Relaxed structures from a DFT study of interstitial Si at the Si core of the basal 30° Shockley partial in SiC (P63mc)

They can include metastable forms and reference structures, such as a clean host or a free molecule. Learned potentials proposed many of the starting structures, and made any amorphous part.

The defect in the dipole's cell (C448Si449, charge -1, net moment 0.8 μB), relaxed in r2SCAN:
897
Lattice="19.1785 -20.1684 -0.681 18.2296 20.1684 0.7312 0 0 12.3107" pbc="T T T"
Si 11.866 0.264 0.041
C 19.026 -2.834 0.148
C 24.164 -2.828 0.077
Si 20.783 -2.197 0.114
C 15.387 -0.331 0.078
C 17.277 -17.957 0.2
Si 20.84 -17.333 0.202
C 20.886 -5.352 0.236
Si 19.093 -4.73 0.222
Si 15.481 -2.22 0.186
C 15.557 -15.435 0.29
C 20.892 -15.442 0.256
Si 19.118 -14.812 0.266
C 19.145 -12.914 0.297
C 24.505 -12.926 0.324
Si 15.589 -12.292 0.328
Si 20.929 -12.292 0.299
C 15.593 -10.405 0.325
C 20.933 -10.399 0.307
Si 17.369 -9.775 0.303
Si 22.713 -9.765 0.33
C 17.36 -7.881 0.282
C 22.702 -7.863 0.322
Si 15.58 -7.264 0.296
Si 20.914 -7.246 0.283
C 15.557 -5.377 0.266
Si 13.778 -4.758 0.307
Si 24.442 -4.7 0.27
C 13.735 -2.865 0.271
Si 10.248 -2.319 0.334
C 13.81 -12.905 0.364
C 10.259 -10.394 0.423
C 26.29 -10.404 0.398
Si 12.038 -9.778 0.373
C 12.033 -7.895 0.353
Si 10.254 -7.288 0.414
Si 26.284 -7.199 0.421
C 10.249 -5.416 0.418
C 26.279 -5.258 0.417
Si 28.072 -9.769 0.466
C 28.068 -7.855 0.503
Si 8.48 -4.786 0.494
C 8.487 -2.908 0.535
C 31.702 -5.367 0.627
Si 29.929 -4.716 0.593
Si 8.667 0.248 0.592
C 3.228 -2.847 0.673
C 30.042 -2.831 0.705
Si 5.003 -2.221 0.654
Si 31.817 -2.198 0.739
C 5.079 -0.328 0.751
Si 3.331 0.314 0.782
Si 27.39 -1.887 0.937
C 31.904 -0.302 0.86
Si 30.163 0.349 0.923
Si 35.435 0.323 0.852
C 3.43 2.203 0.879
Si 7.051 2.787 0.94
C 8.849 2.114 0.989
C 30.209 2.243 1.028
Si 33.746 2.844 0.969
C 7.093 4.685 1.002
Si 5.305 5.337 0.972
Si 28.478 2.952 1.123
Si 10.697 5.295 1.126
Si 32.022 5.371 1.069
C 10.693 7.21 1.133
Si 7.114 7.859 1.052
C 28.49 4.814 1.152
Si 26.713 5.414 1.224
C 26.711 7.293 1.222
Si 12.475 7.849 1.212
Si 28.491 7.899 1.166
C 12.472 9.747 1.225
Si 24.93 10.397 1.223
C 24.932 12.278 1.22
C 24.991 2.267 1.291
Si 12.521 2.785 1.35
Si 23.219 2.871 1.348
C 12.497 4.682 1.259
C 23.179 4.756 1.305
Si 16.075 5.348 1.324
Si 21.403 5.374 1.33
C 16.054 7.243 1.285
C 21.384 7.265 1.303
Si 17.829 7.874 1.304
Si 23.156 7.895 1.277
C 17.823 9.762 1.295
C 23.152 9.774 1.262
Si 14.256 10.384 1.27
Si 19.601 10.398 1.293
C 14.268 12.282 1.295
C 19.611 12.29 1.303
Si 12.489 12.912 1.27
Si 17.836 12.913 1.316
Si 23.163 12.907 1.269
C 23.179 14.789 1.303
Si 21.417 15.43 1.343
Si 25.062 0.375 1.38
C 14.337 2.189 1.415
C 19.7 2.217 1.41
Si 17.912 2.837 1.414
C 17.863 4.725 1.351
C 17.865 14.801 1.351
Si 16.096 15.436 1.358
C 16.153 17.331 1.422
Si 17.938 17.964 1.432
C 23.333 -0.293 1.491
Si 19.795 0.322 1.516
C 18.015 19.858 1.506
C 18.049 -0.321 1.561
Si 14.445 0.298 1.592
C 19.938 -17.959 1.727
Si 18.173 -17.329 1.747
C 16.382 -2.848 1.725
C 21.697 -2.82 1.688
Si 18.134 -2.21 1.677
Si 23.461 -2.176 1.67
C 12.658 -0.353 1.689
C 18.221 -15.439 1.8
Si 16.451 -14.809 1.828
Si 21.796 -14.818 1.804
C 21.823 -12.917 1.837
Si 18.256 -12.293 1.84
C 18.261 -10.403 1.841
Si 20.039 -9.771 1.841
C 14.693 -7.883 1.844
C 20.027 -7.873 1.824
Si 18.244 -7.255 1.814
C 18.218 -5.366 1.775
C 23.571 -5.335 1.819
Si 16.434 -4.741 1.787
Si 21.768 -4.718 1.772
Si 12.823 -2.235 1.803
C 16.475 -12.914 1.858
Si 12.927 -12.28 1.912
Si 23.609 -12.297 1.86
C 12.929 -10.401 1.904
C 23.611 -10.397 1.876
Si 14.703 -9.775 1.866
Si 25.395 -9.764 1.926
C 25.386 -7.851 1.941
Si 12.912 -7.269 1.88
Si 23.593 -7.235 1.866
C 12.892 -5.382 1.863
Si 11.112 -4.76 1.94
C 11.064 -2.834 1.948
Si 9.367 -9.778 1.97
C 9.364 -7.902 1.958
Si 7.592 -7.278 2.019
C 7.6 -5.403 2.044
Si 27.263 -4.762 2.018
Si 28.998 -7.263 2.063
C 29.041 -5.388 2.098
Si 5.842 -4.751 2.107
Si 7.666 -2.259 2.117
Si 32.608 -4.73 2.193
C 5.88 -2.858 2.166
Si 2.357 -2.208 2.224
C 7.828 -0.368 2.195
C 27.553 -2.98 2.301
C 32.683 -2.832 2.282
Si 29.291 -2.22 2.348
Si 34.468 -2.202 2.297
C 2.428 -0.314 2.3
Si 0.676 0.321 2.326
Si 6.027 0.289 2.279
Si 27.66 0.509 2.314
C 34.542 -0.308 2.384
Si 32.783 0.329 2.423
C 6.129 2.175 2.447
Si 4.346 2.819 2.434
C 29.32 -0.314 2.491
C 32.854 2.218 2.505
C 4.398 4.713 2.494
Si 9.779 2.726 2.619
Si 31.101 2.86 2.567
C 9.792 4.645 2.63
C 31.13 4.749 2.614
Si 8.001 5.308 2.566
C 8.011 7.22 2.595
C 27.625 2.34 2.692
Si 29.373 5.409 2.684
C 29.379 7.29 2.697
Si 9.795 7.846 2.663
C 9.793 9.751 2.693
Si 25.861 2.91 2.8
C 25.832 4.785 2.781
Si 13.394 5.326 2.8
Si 24.059 5.393 2.829
C 13.377 7.227 2.767
C 18.722 7.253 2.848
C 24.046 7.278 2.812
Si 15.156 7.862 2.814
Si 20.495 7.883 2.841
Si 25.822 7.899 2.768
C 15.15 9.753 2.814
C 20.489 9.768 2.829
C 25.818 9.774 2.753
Si 11.583 10.377 2.76
Si 16.932 10.391 2.834
Si 22.266 10.401 2.807
C 11.596 12.272 2.794
C 22.273 12.288 2.811
Si 15.166 12.909 2.845
Si 20.502 12.913 2.842
C 26.075 -0.301 2.934
C 11.605 2.135 2.892
C 22.351 2.229 2.905
Si 15.234 2.823 2.942
Si 20.572 2.848 2.934
C 15.189 4.712 2.864
C 20.526 4.735 2.881
Si 18.744 5.36 2.882
C 16.944 12.286 2.851
C 15.201 14.799 2.884
C 20.526 14.799 2.876
Si 18.76 15.434 2.9
Si 22.439 0.335 3.016
C 17.032 2.206 2.962
C 18.808 17.327 2.96
C 15.396 -0.335 3.122
C 20.691 -0.31 3.072
Si 17.14 0.311 3.075
C 19.034 -2.835 3.231
C 24.478 -2.811 3.224
Si 20.795 -2.198 3.202
C 17.279 -17.957 3.278
Si 20.841 -17.333 3.278
C 20.893 -15.442 3.333
Si 19.118 -14.812 3.344
C 15.558 -5.378 3.34
C 20.888 -5.356 3.317
Si 19.096 -4.731 3.303
C 13.736 -2.869 3.327
Si 15.481 -2.223 3.251
Si 11.786 0.254 3.289
C 15.558 -15.434 3.367
C 13.811 -12.905 3.441
C 19.145 -12.914 3.375
C 24.503 -12.925 3.401
Si 15.59 -12.291 3.403
Si 20.929 -12.293 3.376
C 15.594 -10.405 3.399
C 20.933 -10.4 3.384
Si 12.038 -9.778 3.449
Si 17.369 -9.775 3.38
Si 22.714 -9.767 3.408
C 12.033 -7.895 3.43
C 17.359 -7.881 3.358
C 22.703 -7.864 3.401
Si 15.58 -7.264 3.372
Si 20.914 -7.248 3.362
Si 13.778 -4.76 3.379
Si 24.49 -4.714 3.354
Si 26.284 -2.175 3.377
C 10.258 -10.393 3.501
C 26.29 -10.408 3.476
Si 28.076 -9.78 3.547
Si 10.254 -7.289 3.482
Si 26.286 -7.245 3.506
C 10.247 -5.419 3.488
C 26.284 -5.357 3.494
C 28.076 -7.875 3.58
Si 8.477 -4.792 3.583
C 8.474 -2.919 3.645
Si 10.226 -2.317 3.594
C 31.712 -5.372 3.712
Si 29.945 -4.731 3.686
C 3.228 -2.846 3.745
Si 5.005 -2.221 3.723
C 5.088 -0.328 3.794
Si 3.335 0.314 3.84
Si 8.592 0.263 3.84
C 30.092 -2.843 3.86
Si 31.844 -2.193 3.858
Si 35.439 0.323 3.932
C 31.894 -0.296 3.965
Si 30.136 0.358 4.031
C 3.433 2.202 3.953
Si 7.037 2.803 4.026
Si 33.748 2.845 4.047
Si 5.302 5.34 4.05
C 8.814 2.138 4.086
C 30.218 2.243 4.115
C 7.085 4.695 4.081
Si 32.024 5.372 4.146
Si 7.113 7.856 4.129
C 10.216 -0.508 4.156
Si 28.481 2.916 4.215
C 28.489 4.795 4.234
Si 10.699 5.295 4.201
C 10.693 7.209 4.21
Si 28.491 7.902 4.243
C 12.502 4.687 4.33
Si 26.718 5.41 4.302
C 26.713 7.291 4.3
Si 12.476 7.846 4.293
C 12.473 9.743 4.309
C 23.153 9.774 4.339
Si 14.258 10.382 4.35
Si 24.93 10.398 4.299
C 24.933 12.279 4.297
Si 12.494 12.906 4.348
Si 23.163 12.908 4.345
C 25.003 2.245 4.357
Si 12.533 2.795 4.421
Si 23.227 2.86 4.42
C 17.862 4.724 4.428
C 23.184 4.749 4.382
Si 16.074 5.346 4.402
Si 21.406 5.37 4.407
C 16.053 7.242 4.364
C 21.386 7.262 4.381
Si 17.829 7.873 4.382
Si 23.157 7.894 4.353
C 17.823 9.761 4.374
Si 19.601 10.397 4.37
C 14.271 12.279 4.375
C 19.612 12.289 4.381
Si 17.837 12.912 4.395
C 17.868 14.8 4.431
C 23.18 14.79 4.375
Si 16.1 15.435 4.439
Si 21.417 15.431 4.418
C 23.365 -0.299 4.549
Si 25.123 0.349 4.455
C 14.352 2.19 4.486
C 19.696 2.216 4.487
Si 17.908 2.835 4.492
C 16.16 17.33 4.509
Si 17.943 17.964 4.513
C 18.03 -0.32 4.639
Si 19.785 0.321 4.591
C 18.018 19.858 4.587
C 21.734 -2.823 4.748
Si 23.513 -2.184 4.732
C 12.842 -0.369 4.744
Si 14.528 0.297 4.652
C 19.941 -17.96 4.805
Si 18.175 -17.33 4.825
Si 21.781 -4.722 4.844
C 16.371 -2.844 4.803
Si 18.128 -2.209 4.752
C 18.222 -15.439 4.878
Si 16.452 -14.808 4.906
Si 21.792 -14.815 4.883
C 16.475 -12.913 4.936
C 21.821 -12.916 4.915
Si 18.256 -12.293 4.917
Si 23.608 -12.299 4.938
C 18.26 -10.403 4.919
Si 14.708 -9.78 4.943
Si 20.038 -9.772 4.919
C 14.704 -7.896 4.921
C 20.026 -7.874 4.901
Si 18.242 -7.256 4.891
Si 23.597 -7.238 4.945
C 12.924 -5.421 4.939
C 18.214 -5.367 4.851
C 23.582 -5.341 4.894
Si 16.429 -4.74 4.865
Si 12.866 -2.263 4.875
Si 12.929 -12.277 4.988
C 12.93 -10.398 4.981
C 23.609 -10.401 4.955
Si 9.368 -9.773 5.048
Si 25.393 -9.772 5.01
C 9.367 -7.893 5.037
C 25.384 -7.867 5.026
Si 12.929 -7.289 4.957
Si 11.151 -4.84 5.014
Si 27.202 -4.676 5.03
C 11.163 -3.011 5.016
C 27.222 -2.748 4.997
Si 7.591 -7.28 5.098
Si 28.973 -7.237 5.139
C 7.593 -5.408 5.124
C 28.988 -5.334 5.172
Si 5.832 -4.757 5.185
C 5.847 -2.872 5.246
Si 7.603 -2.251 5.199
Si 32.612 -4.73 5.275
Si 2.366 -2.208 5.303
Si 29.064 -2.157 5.303
C 7.616 -0.359 5.295
C 32.7 -2.836 5.375
Si 34.475 -2.201 5.385
C 2.448 -0.314 5.377
Si 0.686 0.32 5.404
Si 5.931 0.304 5.371
C 29.184 -0.267 5.536
C 34.549 -0.306 5.462
Si 32.797 0.335 5.497
C 6.105 2.188 5.528
Si 4.336 2.831 5.514
C 32.859 2.223 5.584
Si 31.107 2.866 5.645
C 4.392 4.72 5.573
Si 8.003 5.308 5.643
Si 9.798 2.74 5.687
C 9.798 4.652 5.707
C 31.134 4.754 5.691
C 8.011 7.22 5.674
Si 9.796 7.844 5.743
C 27.596 2.367 5.766
Si 29.378 5.416 5.754
C 13.376 7.225 5.847
C 29.382 7.294 5.771
Si 25.822 7.903 5.843
C 9.793 9.748 5.775
C 25.819 9.778 5.829
Si 11.575 10.385 5.838
C 10.243 -0.517 5.895
Si 25.841 2.923 5.869
C 15.187 4.711 5.944
C 25.824 4.794 5.857
Si 13.391 5.323 5.882
Si 24.054 5.398 5.906
C 18.723 7.253 5.926
C 24.045 7.283 5.889
Si 15.155 7.862 5.893
Si 20.496 7.883 5.918
C 15.15 9.753 5.894
C 20.49 9.768 5.906
Si 16.931 10.391 5.912
Si 22.266 10.402 5.883
C 11.579 12.292 5.871
C 16.943 12.285 5.929
C 22.274 12.29 5.888
Si 15.166 12.91 5.924
Si 20.503 12.914 5.92
C 25.951 -0.288 6.014
C 11.637 2.153 5.951
C 17.027 2.206 6.042
C 22.353 2.228 5.976
Si 15.229 2.822 6.022
Si 20.572 2.848 6.007
C 20.526 4.735 5.957
Si 18.744 5.36 5.959
C 15.202 14.799 5.965
C 20.528 14.8 5.955
Si 18.762 15.435 5.979
C 18.814 17.329 6.041
C 20.695 -0.311 6.136
Si 22.447 0.334 6.074
Si 27.599 0.548 6.133
C 15.384 -0.331 6.231
Si 11.865 0.264 6.196
Si 17.131 0.312 6.169
C 19.039 -2.835 6.296
C 24.428 -2.803 6.324
Si 15.476 -2.22 6.337
Si 20.804 -2.2 6.262
C 17.28 -17.955 6.357
Si 20.841 -17.333 6.358
C 15.559 -15.432 6.445
C 20.892 -15.442 6.412
Si 19.118 -14.812 6.422
C 17.358 -7.882 6.436
Si 15.579 -7.264 6.45
Si 20.914 -7.248 6.438
C 15.555 -5.379 6.42
C 20.889 -5.356 6.388
Si 19.097 -4.731 6.375
Si 24.473 -4.701 6.436
C 13.731 -2.865 6.424
Si 26.21 -2.134 6.391
C 13.811 -12.901 6.518
C 19.145 -12.914 6.453
C 24.505 -12.928 6.479
Si 15.589 -12.29 6.483
Si 20.928 -12.293 6.454
C 15.594 -10.405 6.48
C 20.932 -10.4 6.462
Si 12.039 -9.777 6.528
Si 17.369 -9.775 6.458
Si 22.713 -9.767 6.486
C 12.034 -7.894 6.508
C 22.701 -7.865 6.478
C 26.28 -5.308 6.55
Si 13.776 -4.758 6.461
Si 10.247 -2.319 6.489
C 10.26 -10.392 6.578
C 26.291 -10.409 6.556
Si 28.074 -9.772 6.624
Si 10.254 -7.288 6.569
Si 26.285 -7.22 6.572
C 10.249 -5.416 6.574
Si 8.48 -4.786 6.65
C 28.069 -7.86 6.658
Si 29.907 -4.699 6.745
C 8.487 -2.908 6.69
Si 8.667 0.248 6.747
C 31.685 -5.353 6.784
C 3.229 -2.847 6.83
C 29.959 -2.803 6.84
Si 5.004 -2.221 6.81
Si 31.778 -2.191 6.895
C 5.079 -0.328 6.907
Si 3.332 0.314 6.938
C 31.894 -0.296 7.017
Si 35.439 0.324 7.01
C 3.431 2.203 7.034
Si 30.155 0.347 7.084
C 8.849 2.114 7.145
Si 7.052 2.787 7.096
Si 33.75 2.848 7.126
Si 5.305 5.336 7.127
C 30.208 2.246 7.182
C 7.093 4.685 7.158
Si 32.025 5.377 7.223
Si 7.115 7.856 7.208
Si 28.484 2.972 7.286
C 28.493 4.828 7.307
Si 10.697 5.295 7.283
C 10.693 7.21 7.291
Si 28.493 7.903 7.32
C 24.988 2.262 7.434
C 12.497 4.682 7.415
Si 26.715 5.426 7.375
C 16.053 7.244 7.442
C 26.712 7.301 7.374
Si 12.474 7.85 7.37
Si 23.155 7.897 7.43
C 12.469 9.75 7.385
C 23.152 9.776 7.416
Si 14.253 10.387 7.427
Si 19.601 10.398 7.448
Si 24.93 10.398 7.378
C 24.932 12.279 7.376
Si 12.48 12.921 7.425
Si 23.163 12.907 7.424
Si 25.057 0.364 7.54
Si 12.52 2.785 7.505
Si 23.214 2.871 7.497
C 17.861 4.726 7.505
C 23.178 4.757 7.459
Si 16.074 5.349 7.479
Si 21.401 5.375 7.485
C 21.384 7.265 7.459
Si 17.829 7.875 7.459
C 17.822 9.763 7.451
C 14.261 12.288 7.452
C 19.611 12.29 7.458
Si 17.836 12.913 7.473
C 17.866 14.801 7.51
C 23.18 14.789 7.458
Si 16.098 15.437 7.518
Si 21.418 15.43 7.499
C 23.322 -0.291 7.64
C 14.336 2.188 7.57
C 19.693 2.218 7.559
Si 17.908 2.838 7.566
C 16.161 17.33 7.592
Si 17.943 17.965 7.594
C 18.039 -0.322 7.707
Si 14.444 0.298 7.746
Si 19.783 0.323 7.658
C 18.018 19.859 7.664
C 21.703 -2.822 7.825
Si 18.124 -2.211 7.818
Si 23.471 -2.176 7.806
C 12.657 -0.353 7.843
C 19.939 -17.959 7.884
Si 18.174 -17.328 7.904
C 18.215 -5.369 7.924
Si 16.432 -4.742 7.939
Si 21.77 -4.721 7.92
C 16.374 -2.849 7.873
C 18.221 -15.439 7.956
Si 16.452 -14.808 7.984
Si 21.796 -14.818 7.96
C 16.475 -12.913 8.014
C 21.823 -12.917 7.992
Si 18.255 -12.293 7.995
Si 23.609 -12.297 8.015
C 18.26 -10.403 7.997
C 23.611 -10.398 8.032
Si 14.704 -9.774 8.021
Si 20.038 -9.772 7.996
C 14.693 -7.883 7.999
C 20.025 -7.876 7.977
Si 12.913 -7.269 8.035
Si 18.243 -7.257 7.967
Si 23.593 -7.235 8.021
C 12.891 -5.382 8.018
C 23.571 -5.337 7.971
C 27.201 -2.715 8
Si 12.822 -2.235 7.957
Si 12.928 -12.277 8.067
C 12.929 -10.399 8.06
Si 9.367 -9.777 8.126
Si 25.394 -9.763 8.084
C 9.364 -7.901 8.114
C 25.384 -7.851 8.097
Si 11.112 -4.76 8.096
Si 27.189 -4.651 8.094
C 11.063 -2.834 8.103
Si 7.592 -7.278 8.175
Si 28.967 -7.221 8.216
C 7.601 -5.403 8.199
C 28.976 -5.314 8.247
Si 5.842 -4.751 8.262
Si 32.59 -4.721 8.349
C 5.88 -2.858 8.322
Si 7.666 -2.259 8.273
C 32.644 -2.826 8.431
Si 2.36 -2.207 8.381
Si 29.056 -2.149 8.371
C 7.829 -0.368 8.35
Si 6.028 0.289 8.435
Si 34.447 -2.199 8.452
C 2.43 -0.314 8.456
C 34.538 -0.305 8.537
Si 0.678 0.321 8.482
Si 27.627 0.559 8.491
C 29.273 -0.278 8.629
Si 32.781 0.333 8.575
C 6.129 2.175 8.603
Si 4.347 2.819 8.59
C 32.853 2.223 8.658
Si 31.102 2.873 8.718
C 4.399 4.713 8.65
Si 8.001 5.308 8.722
C 27.61 2.378 8.844
Si 9.78 2.727 8.774
C 9.792 4.645 8.786
C 31.132 4.759 8.765
Si 29.375 5.418 8.841
C 8.012 7.221 8.753
Si 9.795 7.849 8.82
Si 25.845 2.949 8.935
C 25.828 4.812 8.926
C 13.377 7.229 8.923
C 29.38 7.296 8.852
Si 25.821 7.903 8.922
C 9.79 9.755 8.851
C 25.818 9.777 8.908
Si 11.572 10.393 8.915
C 11.572 12.301 8.948
C 11.606 2.134 9.048
C 15.189 4.712 9.019
C 20.519 4.741 9.035
Si 13.393 5.328 8.956
Si 18.74 5.363 9.036
Si 24.052 5.406 8.981
C 18.72 7.256 9.003
C 24.043 7.288 8.966
Si 15.155 7.865 8.97
Si 20.493 7.887 8.996
C 15.148 9.757 8.971
C 20.489 9.771 8.983
Si 16.929 10.393 8.989
Si 22.266 10.402 8.961
C 16.938 12.289 9.006
C 22.273 12.289 8.966
Si 15.159 12.915 9.001
Si 20.502 12.914 8.998
C 15.187 14.807 9.04
C 20.526 14.799 9.032
C 26.014 -0.223 9.09
Si 22.398 0.347 9.148
C 17.031 2.206 9.117
C 22.333 2.241 9.05
Si 15.234 2.823 9.097
Si 20.56 2.854 9.083
Si 18.761 15.435 9.056
C 18.813 17.327 9.118
C 20.66 -0.31 9.21
Si 17.138 0.31 9.227
Si 20.751 -2.198 9.322
C 15.395 -0.336 9.276
C 17.277 -17.956 9.433
Si 20.842 -17.333 9.434
C 19.005 -2.838 9.367
C 24.399 -2.783 9.384
Si 15.48 -2.224 9.403
Si 26.193 -2.088 9.404
Si 11.787 0.254 9.445
C 15.558 -15.433 9.522
C 20.893 -15.442 9.489
Si 19.118 -14.812 9.5
C 19.145 -12.914 9.531
Si 20.928 -12.293 9.531
C 20.932 -10.4 9.539
Si 17.369 -9.775 9.535
C 17.36 -7.881 9.513
Si 15.58 -7.264 9.528
Si 20.911 -7.251 9.513
C 15.558 -5.378 9.495
C 20.88 -5.36 9.462
Si 13.778 -4.76 9.534
Si 19.088 -4.732 9.451
Si 24.464 -4.692 9.508
C 13.735 -2.869 9.482
C 13.81 -12.903 9.597
C 24.504 -12.923 9.557
Si 15.589 -12.291 9.559
C 15.594 -10.405 9.555
C 26.29 -10.401 9.632
Si 12.039 -9.777 9.605
Si 22.713 -9.768 9.562
C 12.034 -7.895 9.586
C 22.699 -7.868 9.553
Si 10.254 -7.289 9.638
Si 26.282 -7.207 9.645
C 10.248 -5.418 9.644
C 26.271 -5.294 9.62
C 10.259 -10.391 9.657
Si 28.073 -9.765 9.701
C 28.066 -7.85 9.735
Si 8.477 -4.792 9.739
Si 29.893 -4.686 9.829
C 8.475 -2.919 9.801
Si 10.227 -2.317 9.75
C 31.675 -5.348 9.863
C 3.23 -2.846 9.901
C 29.925 -2.795 9.933
Si 5.006 -2.221 9.879
Si 31.753 -2.183 9.977
C 5.088 -0.328 9.95
Si 3.336 0.314 9.996
Si 8.593 0.263 9.996
C 31.881 -0.289 10.103
Si 35.436 0.324 10.085
C 3.433 2.202 10.109
Si 30.135 0.383 10.158
C 8.814 2.138 10.241
Si 7.037 2.803 10.181
Si 33.747 2.846 10.201
C 7.085 4.695 10.237
Si 5.302 5.342 10.205
C 10.217 -0.508 10.312
C 30.213 2.264 10.253
Si 32.024 5.374 10.302
Si 7.114 7.86 10.286
Si 28.473 2.927 10.373
C 28.486 4.804 10.389
Si 10.699 5.296 10.357
C 10.693 7.212 10.366
Si 12.475 7.852 10.447
Si 28.491 7.904 10.4
Si 25.019 0.483 10.523
C 24.96 2.339 10.475
C 12.502 4.687 10.486
C 23.166 4.776 10.535
Si 26.714 5.417 10.457
C 16.053 7.243 10.519
C 21.38 7.272 10.536
C 26.711 7.297 10.455
Si 17.828 7.875 10.537
Si 23.154 7.898 10.509
C 12.468 9.753 10.462
C 17.822 9.764 10.528
C 23.152 9.777 10.495
Si 14.252 10.39 10.505
Si 19.601 10.399 10.526
Si 24.93 10.399 10.455
C 14.257 12.29 10.53
C 19.61 12.291 10.536
C 24.933 12.28 10.452
Si 12.475 12.926 10.503
Si 17.835 12.914 10.549
Si 23.164 12.908 10.5
C 23.18 14.79 10.531
C 14.354 2.19 10.642
C 19.695 2.218 10.643
Si 12.534 2.795 10.576
Si 17.907 2.836 10.648
Si 23.196 2.9 10.564
C 17.86 4.725 10.584
Si 16.073 5.347 10.558
Si 21.394 5.384 10.562
C 17.864 14.802 10.585
Si 16.094 15.438 10.591
Si 21.418 15.431 10.574
C 23.296 -0.274 10.675
Si 19.778 0.322 10.745
C 16.152 17.331 10.656
Si 17.938 17.965 10.665
C 18.015 19.858 10.741
Si 23.346 -2.171 10.813
C 18.026 -0.321 10.795
Si 14.531 0.296 10.809
C 21.626 -2.827 10.869
Si 18.122 -2.21 10.904
C 12.844 -0.369 10.9
C 19.94 -17.96 10.96
Si 18.174 -17.33 10.98
C 18.221 -15.44 11.033
Si 21.793 -14.813 11.038
Si 18.242 -7.255 11.047
C 18.214 -5.365 11.006
C 23.565 -5.345 11.04
Si 16.428 -4.74 11.02
Si 21.757 -4.722 10.991
C 16.368 -2.844 10.958
C 27.12 -2.717 11.022
Si 12.868 -2.262 11.031
Si 16.451 -14.809 11.062
C 16.475 -12.913 11.092
C 21.822 -12.913 11.07
Si 12.928 -12.278 11.145
Si 18.255 -12.293 11.073
Si 23.609 -12.295 11.094
C 12.93 -10.399 11.137
C 18.26 -10.403 11.075
C 23.612 -10.394 11.11
Si 14.708 -9.78 11.099
Si 20.038 -9.771 11.074
C 14.704 -7.896 11.077
C 20.026 -7.873 11.057
Si 12.929 -7.289 11.113
Si 23.59 -7.236 11.094
C 12.925 -5.421 11.095
Si 9.368 -9.774 11.204
Si 25.396 -9.757 11.162
C 9.367 -7.893 11.192
C 25.387 -7.839 11.176
Si 11.152 -4.84 11.17
Si 27.165 -4.638 11.177
C 11.165 -3.011 11.172
Si 7.591 -7.28 11.254
Si 28.963 -7.214 11.296
C 7.593 -5.408 11.28
C 28.965 -5.302 11.33
Si 5.833 -4.757 11.341
Si 32.599 -4.727 11.421
C 5.848 -2.872 11.401
Si 7.604 -2.251 11.354
C 32.665 -2.831 11.492
Si 2.364 -2.208 11.457
Si 34.456 -2.2 11.52
Si 29.051 -2.083 11.506
C 7.617 -0.359 11.451
C 2.447 -0.314 11.531
Si 5.931 0.305 11.526
C 34.543 -0.307 11.612
Si 0.684 0.32 11.558
Si 32.789 0.332 11.644
C 29.224 -0.21 11.655
C 6.105 2.188 11.683
C 32.854 2.221 11.736
Si 4.336 2.831 11.67
C 4.392 4.721 11.728
Si 9.798 2.74 11.842
Si 31.102 2.865 11.795
C 31.13 4.753 11.846
Si 8.003 5.309 11.798
C 8.012 7.222 11.829
C 27.584 2.354 11.911
C 9.798 4.652 11.862
Si 29.374 5.414 11.911
C 29.38 7.293 11.928
Si 9.795 7.848 11.897
C 9.79 9.756 11.927
C 25.814 -0.102 12.025
Si 25.833 2.926 12.016
C 25.819 4.799 12.013
Si 13.392 5.324 12.036
C 13.376 7.226 12
C 24.043 7.286 12.045
Si 15.155 7.863 12.047
Si 25.821 7.903 12.001
C 15.149 9.755 12.046
C 25.819 9.778 11.986
Si 11.571 10.393 11.993
Si 22.266 10.402 12.04
C 11.57 12.303 12.027
C 22.274 12.29 12.043
Si 25.69 -1.952 12.067
C 10.243 -0.517 12.051
C 11.637 2.153 12.107
C 22.353 2.24 12.134
C 15.188 4.711 12.1
C 20.523 4.739 12.113
Si 18.742 5.361 12.115
Si 24.05 5.403 12.061
C 18.721 7.255 12.081
Si 20.494 7.887 12.075
C 20.489 9.771 12.062
Si 16.93 10.392 12.066
C 16.941 12.287 12.083
Si 15.163 12.913 12.077
Si 20.502 12.915 12.075
C 15.194 14.803 12.114
C 20.527 14.8 12.109
Si 18.76 15.436 12.132
Si 22.435 0.346 12.23
C 17.03 2.206 12.2
Si 15.231 2.822 12.178
Si 20.571 2.851 12.166
C 18.811 17.329 12.192
C 20.688 -0.308 12.298
Si 17.135 0.311 12.329
Si 27.584 0.507 12.272
